Relaxed point defects in TbCuSeS (P21/c)

Each is one defect in a periodic cell, named by the atoms that it adds and removes. Nearby atoms may have rearranged, and its site needn't be the most stable one. Unless it was free, the lattice is the bulk crystal's, which may come from another functional.

Cu in place of one S atom (Cu13S11Se12Tb12, charge -3, atomic moments summing to 1.4 μB), relaxed in r2SCAN:
48
Lattice="6.3371 7.1715 0.0503 7.0768 0 -6.8903 -5.5974 7.1715 -6.991" pbc="T T T"
Tb 3.386 7.404 -12.277
Se 6.967 13.507 -12.327
Se 1.942 9.978 -11.854
Tb 5.469 10.989 -11.86
Cu 6.931 8.245 -10.698
Cu 0.665 8.29 -10.727
S 3.707 12.698 -10.389
S 3.781 5.455 -10.323
S 4.752 8.78 -10.326
Cu 1.573 6.052 -10.052
Se 6.74 4.343 -9.005
Tb 2.965 10.483 -8.926
Tb 9.271 10.465 -8.883
Se 6.572 11.594 -8.83
Tb -1.32 6.981 -8.415
Se 1.474 8.025 -8.401
Se 7.898 7.986 -8.405
Tb 5.216 6.808 -8.341
Cu 0.005 9.673 -7.284
Cu 6.706 2.408 -7.242
Cu 6.575 9.629 -7.194
S 4.468 1.979 -6.983
S 3.385 5.209 -6.916
S 9.841 5.261 -6.916
Cu -2.226 9.118 -6.902
S 4.375 9.081 -6.936
S 3.411 12.313 -6.871
Cu 7.65 4.666 -6.731
Cu 1.211 4.657 -6.56
Cu 1.192 11.881 -6.626
Se 6.303 6.275 -5.659
Tb 2.61 7.489 -5.518
Se -0.108 6.346 -5.448
Tb 8.952 7.396 -5.414
Tb 4.887 3.883 -4.972
Se 1.119 9.936 -4.964
Se 1.164 2.68 -4.94
Tb -1.515 3.823 -4.95
Cu 6.162 8.249 -3.629
S 4.067 1.663 -3.545
S 3.161 5.64 -3.52
S 3.984 8.856 -3.464
Cu 0.932 6.046 -3.221
Cu 7.13 6.173 -3.042
Tb 2.502 3.435 -2.044
Se 5.899 4.425 -1.925
Tb 4.602 6.937 -1.462
Se 1.368 0.968 -1.18

Cu in place of one S atom (Cu13S11Se12Tb12, charge +2, atomic moments summing to 0.6 μB), loosely relaxed in r2SCAN:
48
Lattice="6.3371 7.1715 0.0503 7.0768 0 -6.8903 -5.5974 7.1715 -6.991" pbc="T T T"
Tb 3.254 7.349 -12.446
Se 6.945 13.548 -12.345
Se 1.955 9.927 -11.941
Tb 5.486 11.209 -11.812
Cu 0.632 8.301 -10.73
S 4.754 8.781 -10.548
S 3.79 5.471 -10.436
S 3.747 12.699 -10.357
Cu 1.605 6.025 -10.143
Cu 6.894 9.213 -9.982
Tb 2.929 10.441 -8.994
Se 6.618 4.368 -8.874
Se 6.687 11.526 -8.914
Tb 9.485 10.467 -8.826
Tb 5.201 6.839 -8.461
Se 1.504 7.934 -8.454
Tb -1.16 6.781 -8.422
Se 7.988 7.882 -8.383
Cu 0.13 9.653 -7.402
Cu 6.605 2.444 -7.21
Cu 6.614 9.473 -7.176
S 4.387 9.062 -7.025
S 4.418 1.896 -6.885
S 9.765 5.14 -6.906
S 3.466 5.223 -6.94
S 3.407 12.348 -6.944
Cu 1.248 4.644 -6.718
Cu 7.532 4.738 -6.601
Cu 1.2 11.863 -6.612
Cu -0.958 8.424 -5.571
Tb 2.69 7.409 -5.508
Se -0.019 6.255 -5.441
Tb 8.985 7.447 -5.391
Se 6.264 6.366 -5.338
Se 1.071 9.847 -5.119
Se 1.219 2.777 -5.007
Tb -1.538 3.808 -5.031
Tb 4.831 3.842 -4.902
Cu 6.252 8.348 -3.707
S 3.055 5.545 -3.475
S 4.03 8.807 -3.498
S 4.024 1.631 -3.362
Cu 0.853 6.047 -3.163
Cu 7.158 6.111 -3.041
Tb 2.225 3.387 -2.107
Se 5.837 4.392 -1.91
Tb 4.429 6.898 -1.461
Se 0.956 0.842 -1.448

Cu in place of one S atom (Cu13S11Se12Tb12, charge -2, atomic moments summing to 0.7 μB), loosely relaxed in r2SCAN:
48
Lattice="6.3371 7.1715 0.0503 7.0768 0 -6.8903 -5.5974 7.1715 -6.991" pbc="T T T"
Tb 3.31 7.43 -12.462
Se 6.967 13.53 -12.338
Tb 5.571 11.023 -11.942
Cu 0.606 8.3 -10.672
Cu 6.998 8.293 -10.749
S 4.78 8.803 -10.49
S 3.789 5.505 -10.386
S 3.811 12.707 -10.403
Cu 1.583 6.052 -10.077
Tb 3.015 10.499 -8.983
Se 6.656 4.388 -8.886
Tb 9.314 10.481 -8.898
Se 6.624 11.569 -8.829
Tb -1.158 6.913 -8.384
Tb 5.149 6.904 -8.42
Se 1.593 8.014 -8.429
Se 7.872 7.995 -8.419
Cu 6.609 2.446 -7.192
Cu 0.171 9.65 -7.248
Cu 6.583 9.627 -7.177
S 4.385 1.964 -6.931
S 3.461 5.222 -6.915
S 9.776 5.275 -6.874
Cu -2.046 9.045 -6.873
S 4.382 9.101 -6.947
S 3.425 12.34 -6.926
Cu 1.273 4.678 -6.622
Cu 7.576 4.712 -6.607
Cu 1.207 11.892 -6.641
Tb 2.654 7.441 -5.473
Se -0.063 6.327 -5.445
Se 6.271 6.36 -5.449
Tb 8.988 7.443 -5.401
Tb -1.542 3.84 -4.964
Se 1.245 9.961 -4.964
Se 1.176 2.748 -4.947
Se 7.466 2.779 -4.866
Tb 4.824 3.865 -4.869
Cu 6.206 8.252 -3.699
S 4.024 8.813 -3.451
S 4.017 1.65 -3.418
S 3.083 5.553 -3.424
Cu 0.873 6.049 -3.158
Cu 7.209 6.054 -3.152
Se 5.932 4.436 -1.951
Tb 2.346 3.313 -1.868
Se 0.91 0.859 -1.484
Tb 4.5 6.902 -1.404

Cu in place of one Se atom (Cu13S12Se11Tb12, charge +1), relaxed in r2SCAN:
48
Lattice="6.3371 7.1715 0.0503 7.0768 0 -6.8903 -5.5974 7.1715 -6.991" pbc="T T T"
Tb 3.407 7.44 -12.431
Se 7.022 13.613 -12.331
Tb 5.624 11.063 -11.851
Cu 0.772 8.451 -10.859
Cu 6.939 8.316 -10.679
S 3.805 5.532 -10.393
S 4.698 8.885 -10.44
S 3.798 12.635 -10.402
Cu 1.595 6.062 -10.118
Tb 9.369 10.491 -8.876
Se 0.3 11.541 -8.878
Se 6.6 4.357 -8.825
Tb 3.077 10.489 -8.801
Se 6.641 11.587 -8.849
Se 1.584 8.03 -8.546
Tb -1.136 6.9 -8.446
Tb 5.145 6.908 -8.423
Se 7.873 7.971 -8.412
Cu 0.293 9.597 -7.241
Cu 6.6 9.621 -7.186
Cu 6.666 2.38 -7
S -1.935 9.114 -6.965
S 4.413 1.946 -6.921
S 3.405 5.281 -6.927
S 4.413 9.075 -6.875
S 3.464 12.422 -6.89
S 9.789 5.219 -6.839
Cu 7.565 4.8 -6.669
Cu 1.212 4.726 -6.625
Cu 1.241 11.925 -6.62
Se 6.266 6.322 -5.383
Se -0.083 6.383 -5.437
Tb 2.638 7.461 -5.42
Tb 9.025 7.465 -5.393
Se 1.219 2.759 -4.972
Se 1.208 9.949 -4.976
Cu 7.638 3.108 -4.905
Tb -1.501 3.856 -4.939
Tb 4.692 3.899 -4.925
Cu 6.274 8.26 -3.711
S 4.101 1.636 -3.47
S 3.033 5.526 -3.408
S 4.054 8.794 -3.446
Cu 7.178 5.866 -3.202
Cu 0.811 6.014 -3.152
Tb 2.267 3.291 -1.96
Se 0.844 0.795 -1.487
Tb 4.471 6.89 -1.43

Cu in place of one Se atom (Cu13S12Se11Tb12, charge -1), relaxed in r2SCAN:
48
Lattice="6.3371 7.1715 0.0503 7.0768 0 -6.8903 -5.5974 7.1715 -6.991" pbc="T T T"
Tb 3.242 7.538 -12.423
Se 6.929 13.596 -12.263
Tb 5.54 11.05 -11.892
Cu 2.037 10.114 -11.842
Cu 6.9 8.318 -10.706
Cu 0.819 8.555 -10.574
S 4.684 8.849 -10.46
S 3.758 5.561 -10.396
S 3.745 12.595 -10.395
Cu 1.558 6.109 -10.092
Se 6.612 4.437 -8.987
Tb 2.914 10.376 -8.899
Tb 9.376 10.52 -8.872
Se 6.645 11.569 -8.853
Tb -1.201 6.857 -8.412
Tb 5.196 6.881 -8.428
Se 7.915 7.997 -8.447
Se 1.53 7.9 -8.307
Cu 0.241 9.626 -7.235
Cu 6.607 9.618 -7.215
Cu 6.699 2.414 -7.06
S -1.973 9.097 -6.974
S 4.432 1.93 -6.926
S 3.483 5.223 -6.911
S 9.772 5.283 -6.901
S 4.409 9.084 -6.93
S 3.375 12.425 -6.882
Cu 7.613 4.579 -6.583
Cu 1.278 4.678 -6.62
Cu 1.16 11.925 -6.571
Se 6.329 6.328 -5.452
Se -0.068 6.363 -5.498
Tb 2.631 7.439 -5.477
Tb 9.053 7.435 -5.394
Se 1.212 2.728 -4.983
Tb -1.509 3.896 -4.964
Se 1.168 9.952 -4.966
Tb 4.907 3.806 -4.893
Cu 6.205 8.235 -3.792
S 3.049 5.514 -3.474
S 4.011 8.829 -3.496
S 4.073 1.592 -3.423
Cu 7.128 5.89 -3.186
Cu 0.838 6.086 -3.212
Tb 2.21 3.3 -1.958
Se 5.814 4.394 -1.866
Se 0.775 0.773 -1.554
Tb 4.412 6.917 -1.488

Cu in place of one Se atom (Cu13S12Se11Tb12, charge -3), loosely relaxed in r2SCAN:
48
Lattice="6.3371 7.1715 0.0503 7.0768 0 -6.8903 -5.5974 7.1715 -6.991" pbc="T T T"
Tb 3.143 7.665 -12.441
Se 6.838 13.49 -12.296
Cu 2.204 10.116 -11.77
Tb 5.299 10.978 -11.849
Cu 6.919 8.253 -10.687
Cu 0.794 8.517 -10.704
S 3.762 5.542 -10.391
S 4.733 8.72 -10.414
S 3.799 12.756 -10.31
Cu 1.564 6.114 -10.154
Se 6.619 4.437 -8.982
Tb 2.935 10.419 -9.025
Tb 9.369 10.523 -8.878
Se 6.657 11.577 -8.873
Tb -1.183 6.873 -8.357
Tb 5.217 6.872 -8.407
Se 7.937 7.994 -8.418
Se 1.535 7.91 -8.344
Cu 0.254 9.634 -7.245
Cu 6.603 9.633 -7.226
S -1.968 9.107 -7.003
S 4.38 1.931 -6.932
Cu 6.672 2.326 -6.873
S 3.501 5.209 -6.892
S 9.755 5.298 -6.932
S 4.402 9.104 -6.949
S 3.352 12.451 -6.877
Cu 7.648 4.524 -6.551
Cu 1.297 4.669 -6.644
Cu 1.158 11.923 -6.579
Se -0.055 6.324 -5.516
Se 6.365 6.341 -5.468
Tb 2.607 7.454 -5.506
Tb 9.075 7.463 -5.387
Se 1.185 2.73 -4.964
Tb -1.531 3.912 -4.976
Se 1.119 9.913 -4.954
Tb 5.05 3.782 -4.876
Cu 6.192 8.235 -3.788
S 3.066 5.512 -3.501
S 4.002 8.831 -3.509
S 4.063 1.638 -3.419
Cu 7.174 5.967 -3.151
Cu 0.86 6.065 -3.203
Tb 2.208 3.307 -1.981
Se 5.841 4.411 -1.92
Se 0.732 0.812 -1.523
Tb 4.387 6.918 -1.486

Cu in place of one Se atom (Cu13S12Se11Tb12, charge -2, atomic moments summing to 0.6 μB), loosely relaxed in r2SCAN:
48
Lattice="6.3371 7.1715 0.0503 7.0768 0 -6.8903 -5.5974 7.1715 -6.991" pbc="T T T"
Tb 3.176 7.618 -12.433
Se 6.882 13.535 -12.28
Tb 5.402 11.002 -11.869
Cu 2.118 10.109 -11.819
Cu 6.916 8.284 -10.69
Cu 0.804 8.548 -10.619
S 3.757 5.558 -10.396
S 4.718 8.77 -10.425
S 3.782 12.69 -10.342
Cu 1.555 6.114 -10.121
Se 6.613 4.441 -8.985
Tb 2.929 10.397 -8.977
Tb 9.374 10.527 -8.877
Se 6.653 11.575 -8.852
Tb -1.187 6.869 -8.379
Tb 5.208 6.877 -8.416
Se 7.93 7.996 -8.429
Se 1.538 7.905 -8.325
Cu 0.251 9.629 -7.242
Cu 6.607 9.624 -7.216
Cu 6.689 2.385 -7.001
S -1.967 9.1 -6.991
S 4.408 1.931 -6.933
S 3.488 5.217 -6.9
S 9.764 5.294 -6.916
S 4.406 9.097 -6.94
S 3.363 12.441 -6.875
Cu 7.628 4.561 -6.569
Cu 1.286 4.673 -6.616
Cu 1.158 11.916 -6.572
Se 6.343 6.336 -5.466
Se -0.06 6.35 -5.504
Tb 2.621 7.449 -5.487
Tb 9.071 7.45 -5.388
Se 1.197 2.725 -4.97
Tb -1.523 3.905 -4.967
Se 1.14 9.933 -4.958
Tb 4.973 3.785 -4.891
Cu 6.196 8.224 -3.793
S 3.06 5.518 -3.481
S 4.005 8.83 -3.501
S 4.067 1.619 -3.414
Cu 7.152 5.886 -3.208
Cu 0.851 6.077 -3.205
Tb 2.21 3.307 -1.967
Se 5.828 4.401 -1.891
Se 0.755 0.788 -1.551
Tb 4.401 6.916 -1.486

Cu in place of one Tb atom (Cu13S12Se12Tb11, charge -2), relaxed in r2SCAN:
48
Lattice="6.3371 7.1715 0.0503 7.0768 0 -6.8903 -5.5974 7.1715 -6.991" pbc="T T T"
Se 6.769 13.507 -12.44
Tb 5.452 10.993 -11.958
Se 1.946 9.901 -11.925
Cu 0.621 8.148 -10.813
Cu 7.005 8.279 -10.741
Cu 1.587 5.704 -10.529
Cu 3.032 7.678 -10.489
S 3.852 5.48 -10.383
S 3.797 12.696 -10.4
S 4.86 8.9 -10.311
Se 6.657 4.361 -8.913
Tb 3.037 10.505 -8.899
Tb 9.36 10.518 -8.878
Se 6.649 11.637 -8.867
Se 1.5 7.998 -8.459
Tb 5.248 6.871 -8.385
Se 7.929 7.996 -8.436
Tb -1.291 6.92 -8.335
Cu 0.258 9.749 -7.321
Cu 6.59 9.67 -7.286
Cu 6.65 2.36 -7.163
S 4.409 1.952 -6.965
S 9.72 5.225 -6.966
S -1.924 9.176 -7.03
S 3.488 5.235 -6.916
S 4.405 9.068 -6.932
S 3.431 12.335 -6.948
Cu 1.281 4.727 -6.662
Cu 1.212 12.032 -6.684
Cu 7.548 4.645 -6.609
Se -0.052 6.362 -5.474
Se 6.311 6.372 -5.456
Tb 2.641 7.458 -5.506
Tb 9.052 7.414 -5.446
Se 1.205 2.762 -5.051
Tb -1.533 3.882 -5.033
Se 1.168 9.97 -5.014
Tb 4.903 3.842 -4.91
Cu 6.241 8.353 -3.72
S 4.04 1.638 -3.493
S 3.078 5.531 -3.486
S 4.014 8.833 -3.496
Cu 0.872 6.046 -3.172
Cu 7.201 6.07 -3.175
Tb 2.288 3.282 -2.031
Se 5.906 4.419 -2.011
Se 0.857 0.803 -1.591
Tb 4.475 6.901 -1.484
